Relaxed crystal structures

LaAsO3 (P21/m), relaxed in r2SCAN+rVV10:
{"group": "P2_1/m", "cell": {"a": 4.426, "b": 5.293, "c": 6.199, "beta": 105.45}, "sites": [["La", "2e", 0.1635, 0.25, 0.2963], ["As", "2e", 0.4224, 0.25, 0.8538], ["O", "2e", 0.8285, 0.25, 0.8781], ["O", "4f", 0.3068, 0.0022, 0.658]]}

LaAsO3 (P21/c), relaxed in r2SCAN+rVV10:
{"group": "P2_1/n", "cell": {"a": 6.829, "b": 6.889, "c": 6.707, "beta": 104.96}, "sites": [["La", "4e", 0.2756, 0.1467, 0.0647], ["As", "4e", 0.2932, 0.1164, 0.5733], ["O", "4e", 0.3853, 0.3184, 0.463], ["O", "4e", 0.4879, 0.1089, 0.8022], ["O", "4e", 0.1128, 0.2017, 0.6931]]}

LuYO3 (Pnma), relaxed in r2SCAN+rVV10:
{"group": "Pnma", "cell": {"a": 5.847, "b": 8.206, "c": 5.562}, "sites": [["Y", "4c", 0.0582, 0.25, 0.4795], ["Lu", "4a", 0, 0, 0], ["O", "4c", 0.4254, 0.25, 0.6462], ["O", "8d", 0.1897, 0.5774, 0.6857]]}
